Relaxed crystal structures

BeIn2S4 (Fd-3m), relaxed in r2SCAN:
{"group": "Fd-3m", "origin": 2, "cell": {"a": 10.358}, "sites": [["Be", "8a", 0.125, 0.125, 0.125], ["In", "16d", 0.5, 0.5, 0.5], ["S", "32e", 0.2479, 0.2479, 0.2479]]}

NaMg3InS5 (C2/m), relaxed in r2SCAN:
{"group": "C2/m", "cell": {"a": 6.524, "b": 18.761, "c": 6.509, "beta": 109.26}, "sites": [["In", "4g", 0, 0.1011, 0], ["Na", "4h", 0, 0.3977, 0.5], ["Mg", "2b", 0, 0.5, 0], ["Mg", "2c", 0, 0, 0.5], ["Mg", "4g", 0, 0.3, 0], ["Mg", "4h", 0, 0.2004, 0.5], ["S", "4i", 0.2385, 0, 0.2399], ["S", "8j", 0.2428, 0.0998, 0.7587], ["S", "8j", 0.2371, 0.2051, 0.245]]}

AgMg3InS5 (C2/m), relaxed in r2SCAN:
{"group": "C2/m", "cell": {"a": 6.507, "b": 18.711, "c": 6.491, "beta": 109.36}, "sites": [["In", "4g", 0, 0.1007, 0], ["Ag", "4h", 0, 0.3965, 0.5], ["Mg", "2b", 0, 0.5, 0], ["Mg", "2c", 0, 0, 0.5], ["Mg", "4g", 0, 0.301, 0], ["Mg", "4h", 0, 0.2, 0.5], ["S", "4i", 0.2441, 0, 0.2452], ["S", "8j", 0.2439, 0.0997, 0.7572], ["S", "8j", 0.2394, 0.2047, 0.2463]]}

BeInAlS4 (Pnma), relaxed in r2SCAN:
{"group": "Pnma", "cell": {"a": 12.572, "b": 7.167, "c": 5.781}, "sites": [["Al", "4a", 0, 0, 0], ["In", "4c", 0.2663, 0.25, 0.9929], ["Be", "4c", 0.0806, 0.25, 0.4138], ["S", "4c", 0.0804, 0.25, 0.7731], ["S", "4c", 0.4327, 0.25, 0.2625], ["S", "8d", 0.1546, 0.0182, 0.2501]]}

Be5In2S8 (P2/m), relaxed in r2SCAN:
{"group": "P2/m", "cell": {"a": 6.261, "b": 3.599, "c": 23.89, "beta": 90.51}, "sites": [["In", "1a", 0, 0, 0], ["In", "1e", 0.5, 0.5, 0], ["S", "2m", 0.335, 0, 0.0624], ["S", "2n", 0.8349, 0.5, 0.062], ["Be", "2m", 0.337, 0, 0.1505], ["Be", "2n", 0.8387, 0.5, 0.1497], ["S", "2m", 0.674, 0, 0.1768], ["S", "2n", 0.17, 0.5, 0.1775], ["Be", "2m", 0.6818, 0, 0.265], ["Be", "2n", 0.1674, 0.5, 0.2662], ["S", "2m", 0.0104, 0, 0.2963], ["S", "2n", 0.5074, 0.5, 0.2892], ["Be", "2m", 0.0104, 0, 0.3886], ["In", "2n", 0.5141, 0.5, 0.3949], ["S", "2m", 0.3031, 0, 0.4326], ["S", "2n", 0.883, 0.5, 0.4206]]}

Be4In3Al5S16 (Pm), relaxed in r2SCAN:
{"group": "Pm", "cell": {"a": 12.419, "b": 7.102, "c": 5.744, "beta": 89.87}, "sites": [["Al", "2c", 0, 0.2473, 0], ["Al", "2c", 0.4897, 0.2466, 0.5077], ["Al", "1a", 0.2598, 0, 0.9986], ["In", "1b", 0.23, 0.5, 0.4974], ["In", "1b", 0.7282, 0.5, 0.0077], ["In", "1a", 0.761, 0, 0.5038], ["Be", "1a", 0.0843, 0, 0.4123], ["Be", "1b", 0.4088, 0.5, 0.9225], ["Be", "1b", 0.9149, 0.5, 0.5861], ["Be", "1a", 0.57, 0, 0.0887], ["S", "1a", 0.0882, 0, 0.7757], ["S", "1b", 0.4133, 0.5, 0.2831], ["S", "1b", 0.918, 0.5, 0.2264], ["S", "1a", 0.5736, 0, 0.7284], ["S", "1a", 0.4179, 0, 0.2569], ["S", "1b", 0.0642, 0.5, 0.7597], ["S", "1b", 0.5582, 0.5, 0.7439], ["S", "1a", 0.9326, 0, 0.242], ["S", "2c", 0.1596, 0.2267, 0.2385], ["S", "2c", 0.3353, 0.2577, 0.7684], ["S", "2c", 0.8419, 0.2656, 0.7514], ["S", "2c", 0.6466, 0.232, 0.2523]]}

Be4In3Al5S16 (R-3m), relaxed in r2SCAN:
{"group": "R-3m", "cell": {"a": 7.045, "c": 34.644}, "sites": [["In", "9e", 0.5, 0, 0], ["Al", "9d", 0.5, 0, 0.5], ["Al", "6c", 0, 0, 0.2475], ["Be", "6c", 0, 0, 0.0664], ["Be", "6c", 0, 0, 0.4404], ["S", "6c", 0, 0, 0.1285], ["S", "6c", 0, 0, 0.3783], ["S", "18h", 0.8314, 0.1686, 0.0462], ["S", "18h", 0.8273, 0.1727, 0.5395]]}

Be4In3Al5S16 (P-4), relaxed in r2SCAN:
{"group": "P-4", "cell": {"a": 7.548, "c": 10.093}, "sites": [["Al", "1a", 0, 0, 0], ["Al", "1b", 0, 0, 0.5], ["Al", "1d", 0.5, 0.5, 0.5], ["Al", "2g", 0, 0.5, 0.0022], ["In", "1c", 0.5, 0.5, 0], ["In", "2g", 0, 0.5, 0.4996], ["Be", "4h", 0.2453, 0.2487, 0.2474], ["S", "4h", 0.252, 0.0167, 0.1269], ["S", "4h", 0.7665, 0.5112, 0.1407], ["S", "4h", 0.7676, 0.0102, 0.6399], ["S", "4h", 0.266, 0.5165, 0.6405]]}

Be4In3Al5S16 (P1), relaxed in r2SCAN:
{"group": "P1", "cell": {"a": 7.523, "b": 6.334, "c": 12.152, "alpha": 90.15, "beta": 90.07, "gamma": 90.12}, "sites": [["Be", "1a", 0, 0.167, 0], ["Be", "1a", -0.0066, 0.1669, 0.5084], ["Be", "1a", 0.5, 0.8076, 0.2556], ["Be", "1a", 0.5052, 0.8149, 0.7579], ["In", "1a", 0.2468, 0.659, 0.0083], ["In", "1a", 0.2467, 0.6582, 0.5074], ["In", "1a", 0.7449, 0.3163, 0.2555], ["Al", "1a", 0.7503, 0.325, 0.7558], ["Al", "1a", 0.751, 0.6662, 0.0029], ["Al", "1a", 0.7494, 0.661, 0.5098], ["Al", "1a", 0.2476, 0.3056, 0.2576], ["Al", "1a", 0.256, 0.3167, 0.7577], ["S", "1a", 0.0112, 0.1543, 0.1754], ["S", "1a", 0.0021, 0.177, 0.6841], ["S", "1a", 0.4807, 0.1196, 0.192], ["S", "1a", 0.5038, 0.1377, 0.6996], ["S", "1a", 0.2622, 0.6512, 0.2121], ["S", "1a", 0.2662, 0.6629, 0.7109], ["S", "1a", 0.7369, 0.6832, 0.1891], ["S", "1a", 0.7357, 0.6644, 0.6964], ["S", "1a", 0.5159, 0.8215, 0.4307], ["S", "1a", 0.5137, 0.8285, 0.9314], ["S", "1a", 0.9807, 0.8528, 0.4466], ["S", "1a", 0.9853, 0.8531, 0.9399], ["S", "1a", 0.7588, 0.3191, 0.4586], ["S", "1a", 0.7683, 0.3266, 0.9439], ["S", "1a", 0.2333, 0.2873, 0.444], ["S", "1a", 0.2421, 0.2899, 0.9427]]}
